Relaxed structures: Pm-3m ThRh3(110) on Pnma PdGe(111)

4 cells of ThRh3(110) on 2 of PdGe(111), with [1-11] along [01-1]; the film is strained by +4.1% and −4.5% in the plane and +0.5% along its normal. The learned potential PET-MAD placed the film on the substrate, for up to three pairs of terminations. DFT then relaxed up to 6 Å on each side of the interface, with the rest of the substrate held and the rest of the film rigid, and the same atoms of each slab alone.

The interface (40 Ge, 40 Pd, 48 Rh and 16 Th atoms), relaxed in r2SCAN+rVV10:
144
Lattice="-1.8327 6.9804 0 -13.509 0 0 0 0 38.4" pbc="T T F"
Pd -11.139 3.693 7.287
Pd -4.385 3.693 7.287
Pd -10.096 0.865 7.63
Pd -3.341 0.865 7.63
Ge -7.727 1.365 7.996
Ge -0.972 1.365 7.996
Ge -9.257 4.627 8.424
Ge -2.503 4.627 8.424
Ge -12.134 5.603 8.442
Ge -5.38 5.603 8.442
Pd -14.502 6.575 8.451
Pd -7.748 6.575 8.451
Pd -13.712 3.686 8.751
Pd -6.958 3.686 8.751
Ge -11.843 1.998 8.887
Ge -5.088 1.998 8.887
Pd -9.282 2.427 9.826
Pd -2.528 2.427 9.826
Pd -10.244 6.621 9.943
Pd -3.49 6.621 9.943
Ge -12.722 0.031 10.848
Ge -5.967 0.031 10.848
Pd -12.671 5.311 11.028
Pd -5.917 5.311 11.028
Ge -14.217 3.372 11.2
Ge -7.463 3.372 11.2
Ge -10.229 4.42 11.164
Ge -3.474 4.42 11.164
Pd -11.791 2.466 11.386
Pd -5.037 2.466 11.386
Ge -9.963 0.717 11.571
Ge -3.208 0.717 11.571
Pd -7.519 1.145 12.402
Pd -0.765 1.145 12.402
Pd -8.399 5.316 12.702
Pd -1.644 5.316 12.702
Ge -12.703 5.728 13.525
Ge -5.949 5.728 13.525
Pd -10.86 3.999 13.738
Pd -4.105 3.999 13.738
Ge -12.43 2.069 13.88
Ge -5.676 2.069 13.88
Ge -8.41 3.099 13.936
Ge -1.655 3.099 13.936
Pd -9.98 1.17 14.078
Pd -3.226 1.17 14.078
Ge -9.969 6.421 14.29
Ge -3.215 6.421 14.29
Pd -7.511 6.818 15.101
Pd -14.236 6.857 15.107
Pd -6.552 4.056 15.349
Pd -13.257 3.992 15.358
Ge -10.835 4.408 16.302
Ge -4.119 4.364 16.295
Pd -8.949 2.74 16.429
Pd -2.252 2.628 16.49
Ge -10.607 0.929 16.641
Ge -6.545 1.799 16.554
Ge -3.845 0.726 16.69
Ge -1.459 5.047 16.701
Pd -3.195 6.869 16.741
Ge -13.335 1.832 16.756
Pd -10 6.86 16.767
Ge -8.121 5.104 16.984
Pd -12.534 5.63 17.707
Pd -5.444 5.591 17.931
Pd -4.802 2.619 18.193
Pd -11.559 2.854 18.229
Pd -7.582 1.811 18.806
Pd -1.605 5.522 18.981
Ge -2.508 3.044 19.102
Pd -0.572 1.406 19.224
Ge -10.771 6.523 19.214
Pd -8.354 5.894 19.286
Ge -11.684 0.479 19.364
Ge -6.582 4.097 19.407
Ge -13.184 4.037 19.979
Ge -3.777 6.346 19.959
Ge -5.464 0.981 20.135
Ge -9.484 2.882 20.052
Rh -3.14 1.421 20.809
Rh -10.843 4.748 20.824
Rh -11.777 2.236 21.047
Rh -5.999 5.856 20.959
Rh -7.956 0.479 21.193
Rh -2.118 4.151 21.204
Rh -7.045 2.856 21.316
Rh -14.702 6.598 21.339
Rh -13.192 4.412 22.413
Rh -3.661 6.194 22.435
Rh -5.489 0.894 22.542
Th -0.772 1.821 22.534
Rh -9.461 2.614 22.496
Th -4.543 3.552 22.47
Th -8.432 5.246 22.529
Th -12.216 6.975 22.55
Rh -3.154 1.356 23.95
Rh -11.835 2.211 23.923
Rh -10.827 4.797 23.925
Rh -6.004 5.725 23.901
Rh -7.988 0.451 23.969
Rh -6.959 3.109 23.98
Rh -2.159 3.981 23.951
Rh -14.672 6.618 24.023
Rh -10.405 0.034 25.442
Th -5.569 0.913 25.438
Rh -0.74 1.79 25.432
Th -9.412 2.657 25.428
Rh -4.571 3.53 25.407
Th -13.242 4.4 25.417
Rh -8.401 5.273 25.424
Th -3.593 6.151 25.411
Rh -7.989 0.479 26.839
Rh -3.161 1.353 26.839
Rh -11.824 2.224 26.839
Rh -6.997 3.098 26.839
Rh -2.15 3.969 26.839
Rh -10.832 4.843 26.839
Rh -5.986 5.714 26.839
Rh -14.668 6.588 26.839
Th -10.412 0.046 28.307
Rh -5.573 0.915 28.322
Th -0.739 1.791 28.307
Rh -9.408 2.66 28.322
Th -4.574 3.536 28.307
Rh -13.244 4.405 28.322
Th -8.409 5.281 28.307
Rh -3.57 6.15 28.322
Rh -7.977 0.483 29.813
Rh -3.169 1.337 29.806
Rh -11.813 2.228 29.813
Rh -7.004 3.082 29.806
Rh -2.139 3.973 29.813
Rh -10.84 4.827 29.806
Rh -5.974 5.718 29.813
Rh -14.675 6.572 29.806
Rh -10.409 0.03 31.076
Th -5.568 0.911 31.143
Rh -0.736 1.775 31.076
Th -9.403 2.656 31.143
Rh -4.571 3.52 31.076
Th -13.239 4.402 31.143
Rh -8.407 5.265 31.076
Th -3.565 6.147 31.143

The strained slab of Pm-3m ThRh3(110) alone (48 Rh and 16 Th atoms), relaxed in r2SCAN+rVV10:
64
Lattice="-1.8327 6.9804 0 -13.509 0 0 0 0 23.04" pbc="T T F"
Rh -7.959 0.535 6.634
Rh -3.189 1.302 6.634
Rh -11.794 2.28 6.634
Rh -7.025 3.047 6.634
Rh -2.121 4.025 6.634
Rh -10.86 4.792 6.634
Rh -5.956 5.77 6.634
Rh -14.695 6.537 6.634
Th -10.412 0.046 7.566
Th -0.738 1.791 7.566
Th -4.574 3.536 7.566
Th -8.409 5.281 7.566
Rh -5.574 0.918 7.852
Rh -9.41 2.663 7.852
Rh -13.245 4.408 7.852
Rh -3.572 6.154 7.852
Rh -8.001 0.436 9.264
Rh -3.15 1.403 9.264
Rh -11.836 2.182 9.264
Rh -6.985 3.148 9.264
Rh -2.163 3.927 9.264
Rh -10.821 4.893 9.264
Rh -5.998 5.672 9.264
Rh -14.656 6.638 9.264
Rh -10.412 0.047 10.641
Rh -0.739 1.792 10.641
Rh -4.574 3.537 10.641
Rh -8.41 5.282 10.641
Th -5.576 0.92 10.676
Th -9.411 2.665 10.676
Th -13.246 4.41 10.676
Th -3.573 6.155 10.676
Rh -7.989 0.483 12.084
Rh -3.162 1.357 12.084
Rh -11.825 2.228 12.084
Rh -6.997 3.102 12.084
Rh -2.151 3.973 12.084
Rh -10.833 4.847 12.084
Rh -5.987 5.718 12.084
Rh -14.668 6.592 12.084
Th -10.413 0.05 13.552
Rh -5.574 0.919 13.567
Th -0.739 1.795 13.552
Rh -9.409 2.664 13.567
Th -4.575 3.54 13.552
Rh -13.245 4.41 13.567
Th -8.41 5.285 13.552
Rh -3.571 6.155 13.567
Rh -7.978 0.488 15.058
Rh -3.17 1.341 15.051
Rh -11.813 2.233 15.058
Rh -7.005 3.087 15.051
Rh -2.14 3.978 15.058
Rh -10.841 4.832 15.051
Rh -5.975 5.723 15.058
Rh -14.676 6.577 15.051
Rh -10.41 0.035 16.32
Rh -0.737 1.78 16.32
Rh -4.572 3.525 16.32
Rh -8.407 5.27 16.32
Th -5.569 0.916 16.388
Th -9.404 2.661 16.388
Th -13.239 4.406 16.388
Th -3.566 6.151 16.388

The interface (40 Ge, 40 Pd, 48 Rh and 16 Th atoms), relaxed in r2SCAN+rVV10:
144
Lattice="-1.8327 6.9804 0 -13.509 0 0 0 0 38.4" pbc="T T F"
Pd -10.089 0.651 7.37
Pd -3.334 0.651 7.37
Ge -7.703 1.217 7.648
Ge -0.948 1.217 7.648
Ge -11.973 5.316 7.946
Ge -5.219 5.316 7.946
Ge -9.427 4.598 7.985
Ge -2.673 4.598 7.985
Pd -14.476 6.42 8.077
Pd -7.721 6.42 8.077
Pd -13.69 3.592 8.293
Pd -6.935 3.592 8.293
Ge -11.83 1.942 8.459
Ge -5.076 1.942 8.459
Pd -9.331 2.433 9.357
Pd -2.577 2.433 9.357
Pd -10.219 6.622 9.633
Pd -3.465 6.622 9.633
Ge -12.711 0.045 10.416
Ge -5.956 0.045 10.416
Pd -12.687 5.29 10.594
Pd -5.932 5.29 10.594
Ge -14.235 3.355 10.746
Ge -7.481 3.355 10.746
Ge -10.241 4.388 10.752
Ge -3.486 4.388 10.752
Pd -11.807 2.452 10.99
Pd -5.052 2.452 10.99
Ge -9.974 0.717 11.161
Ge -3.22 0.717 11.161
Pd -7.523 1.149 12.016
Pd -0.768 1.149 12.016
Pd -8.399 5.316 12.28
Pd -1.644 5.316 12.28
Ge -12.703 5.728 13.104
Ge -5.949 5.728 13.104
Pd -10.86 3.999 13.316
Pd -4.105 3.999 13.316
Ge -12.43 2.069 13.458
Ge -5.676 2.069 13.458
Ge -8.41 3.099 13.514
Ge -1.655 3.099 13.514
Pd -9.98 1.17 13.656
Pd -3.226 1.17 13.656
Ge -9.969 6.421 13.868
Ge -3.215 6.421 13.868
Pd -7.52 6.846 14.646
Pd -14.225 6.849 14.696
Pd -13.293 3.995 14.946
Pd -6.575 4.046 14.906
Ge -10.849 4.472 15.826
Ge -4.106 4.363 15.888
Pd -2.238 2.636 16.019
Pd -8.964 2.772 16.047
Ge -10.608 0.9 16.247
Ge -6.458 1.844 16.163
Ge -3.786 0.633 16.274
Ge -13.298 1.813 16.299
Pd -3.197 6.826 16.326
Pd -9.954 6.93 16.358
Ge -1.388 5.088 16.454
Ge -8.096 5.216 16.533
Pd -12.487 5.618 17.192
Pd -5.731 5.41 17.361
Pd -4.629 2.478 17.713
Pd -11.528 2.894 17.815
Pd -7.222 1.728 18.521
Ge -2.325 3.293 18.525
Ge -9.01 3.505 18.501
Pd -0.572 1.558 18.71
Pd -1.558 5.754 18.749
Ge -10.443 6.683 18.909
Pd -8.055 5.903 18.955
Ge -11.773 0.928 19.314
Pd -4.168 4.589 19.405
Ge -13.444 3.791 19.8
Ge -6.529 4.088 19.773
Rh -12.453 5.938 19.911
Ge -5.341 1.074 19.985
Rh -9.551 1.71 20.015
Ge -3.524 6.804 20.133
Rh -3.081 1.849 20.322
Pd -10.26 4.545 20.297
Rh -5.847 6.194 20.941
Rh -2.052 4.341 21.09
Rh -11.813 2.603 21.17
Rh -14.701 6.814 21.24
Rh -7.235 2.329 21.3
Rh -13.183 4.679 22.336
Th -8.328 5.478 22.331
Rh -9.455 2.995 22.422
Th -4.528 3.71 22.38
Th -10.206 0.249 22.476
Rh -5.325 1.037 22.463
Th -0.796 2.052 22.46
Rh -3.562 6.356 22.524
Rh -7.832 0.742 23.785
Rh -6.918 3.307 23.826
Rh -5.94 5.906 23.842
Rh -3.082 1.554 23.933
Rh -11.802 2.483 23.889
Rh -2.096 4.213 23.866
Rh -10.72 5.066 23.89
Rh -14.575 6.883 23.922
Rh -10.301 0.265 25.325
Th -9.333 2.896 25.343
Rh -4.517 3.759 25.303
Th -13.171 4.653 25.318
Rh -8.325 5.504 25.297
Th -5.503 1.132 25.377
Rh -0.664 2.032 25.353
Th -3.489 6.368 25.369
Rh -7.908 0.713 26.754
Rh -3.081 1.587 26.754
Rh -11.744 2.458 26.754
Rh -6.917 3.333 26.754
Rh -2.07 4.204 26.754
Rh -10.752 5.078 26.754
Rh -5.905 5.949 26.754
Rh -14.587 6.823 26.754
Th -10.332 0.281 28.222
Rh -5.493 1.15 28.237
Th -0.658 2.026 28.222
Rh -9.328 2.895 28.237
Th -4.494 3.771 28.222
Rh -13.164 4.64 28.237
Th -8.329 5.516 28.222
Rh -3.49 6.385 28.237
Rh -7.897 0.718 29.728
Rh -3.089 1.572 29.721
Rh -11.732 2.463 29.728
Rh -6.924 3.317 29.721
Rh -2.059 4.208 29.728
Rh -10.759 5.062 29.721
Rh -5.894 5.953 29.728
Rh -14.595 6.807 29.721
Rh -10.329 0.265 30.991
Rh -0.656 2.01 30.991
Rh -4.491 3.755 30.991
Rh -8.326 5.5 30.991
Th -5.488 1.146 31.059
Th -9.323 2.891 31.059
Th -13.158 4.636 31.059
Th -3.485 6.381 31.059

The interface (40 Ge, 40 Pd, 48 Rh and 16 Th atoms), relaxed in r2SCAN+rVV10:
144
Lattice="-1.8327 6.9804 0 -13.509 0 0 0 0 38.4" pbc="T T F"
Ge -9.4 2.55 7.417
Ge -2.645 2.55 7.417
Ge -11.225 5.892 7.59
Ge -4.471 5.892 7.59
Ge -13.858 6.793 7.688
Ge -7.104 6.793 7.688
Pd -7.651 0.725 7.751
Pd -0.896 0.725 7.751
Pd -8.672 4.901 7.997
Pd -1.918 4.901 7.997
Ge -13.528 3.201 8.053
Ge -6.773 3.201 8.053
Pd -11.183 3.682 8.887
Pd -4.429 3.682 8.887
Pd -10.235 0.93 9.237
Pd -3.481 0.93 9.237
Ge -7.758 1.35 10.071
Ge -1.004 1.35 10.071
Pd -14.511 6.567 10.281
Pd -7.756 6.567 10.281
Ge -9.327 4.626 10.368
Ge -2.572 4.626 10.368
Ge -12.051 5.665 10.355
Ge -5.297 5.665 10.355
Pd -13.628 3.753 10.641
Pd -6.873 3.753 10.641
Ge -11.798 2.023 10.773
Ge -5.044 2.023 10.773
Pd -9.356 2.427 11.659
Pd -2.601 2.427 11.659
Pd -10.241 6.602 11.922
Pd -3.486 6.602 11.922
Ge -12.703 0.04 12.741
Ge -5.949 0.04 12.741
Pd -12.692 5.291 12.953
Pd -5.938 5.291 12.953
Ge -14.263 3.362 13.095
Ge -7.508 3.362 13.095
Ge -10.242 4.392 13.151
Ge -3.488 4.392 13.151
Pd -11.813 2.462 13.293
Pd -5.058 2.462 13.293
Ge -9.969 0.733 13.506
Ge -3.215 0.733 13.506
Pd -7.519 1.145 14.329
Pd -0.765 1.145 14.329
Pd -8.388 5.318 14.601
Pd -1.654 5.342 14.617
Ge -12.669 5.728 15.435
Ge -5.939 5.773 15.479
Pd -10.836 4.006 15.637
Pd -4.136 3.964 15.614
Ge -12.403 2.071 15.773
Ge -8.394 3.092 15.848
Ge -1.671 3.122 15.789
Ge -5.708 2.01 15.932
Pd -9.948 1.171 16.009
Pd -3.243 1.164 15.954
Ge -9.89 6.454 16.246
Ge -3.202 6.427 16.269
Pd -14.216 6.823 16.992
Pd -7.536 6.756 17.093
Pd -13.304 4.049 17.282
Pd -6.628 4.088 17.252
Ge -4.271 4.524 18.068
Ge -10.846 4.612 18.116
Pd -2.217 2.878 18.165
Ge -13.357 1.751 18.32
Pd -9.052 2.823 18.28
Pd -4.96 2.098 18.379
Ge -10.621 0.907 18.507
Pd -3.03 6.674 18.743
Pd -9.986 6.932 18.726
Ge -8.122 5.133 19.061
Pd -5.775 5.91 19.413
Pd -12.533 5.732 19.556
Pd -11.67 2.939 19.709
Ge -1.285 4.734 19.724
Ge -3.133 1.199 19.847
Ge -7.222 1.912 19.931
Rh -3.573 4.194 20.318
Rh -0.834 2.048 20.458
Rh -9.767 1.23 20.791
Rh -8.876 3.719 20.942
Rh -8.114 6.595 20.973
Rh -5.119 1.993 21.114
Rh -3.698 6.551 21.416
Rh -13.252 4.146 21.573
Th -12.414 0.638 22.111
Th -6.465 4.296 22.186
Th -10.567 5.87 22.166
Rh -4.045 0.039 22.448
Rh -7.599 1.603 22.41
Rh -11.111 3.052 22.36
Rh -1.824 5.183 22.485
Th -2.702 2.558 22.618
Rh -9.988 1.067 23.771
Rh -8.936 3.8 23.789
Rh -4.238 4.816 23.772
Rh -12.882 5.535 23.847
Rh -8.116 6.375 23.806
Rh -1.322 0.346 23.91
Rh -5.216 2.167 23.89
Rh -13.725 2.868 23.861
Rh -12.405 0.728 25.204
Rh -6.606 4.23 25.224
Rh -10.461 5.964 25.208
Th -7.619 1.605 25.284
Th -11.371 3.334 25.28
Th -5.655 6.849 25.306
Rh -2.749 2.478 25.359
Th -1.761 5.113 25.354
Rh -1.353 0.299 26.706
Rh -10.016 1.17 26.706
Rh -5.189 2.044 26.706
Rh -13.851 2.915 26.706
Rh -9.024 3.789 26.706
Rh -4.178 4.66 26.706
Rh -12.86 5.534 26.706
Rh -8.013 6.405 26.706
Th -12.44 0.737 28.174
Rh -7.6 1.606 28.189
Th -2.766 2.482 28.174
Rh -11.436 3.351 28.189
Th -6.601 4.227 28.174
Rh -1.762 5.096 28.189
Th -10.437 5.972 28.174
Rh -5.598 6.841 28.189
Rh -1.361 0.283 29.673
Rh -10.004 1.174 29.68
Rh -5.196 2.028 29.673
Rh -13.84 2.919 29.68
Rh -9.032 3.773 29.673
Rh -4.166 4.664 29.68
Rh -12.867 5.518 29.673
Rh -8.002 6.409 29.68
Rh -12.437 0.721 30.942
Rh -2.763 2.466 30.942
Rh -6.598 4.211 30.942
Rh -10.434 5.956 30.942
Th -7.595 1.602 31.01
Th -11.431 3.347 31.01
Th -1.757 5.093 31.01
Th -5.592 6.838 31.01
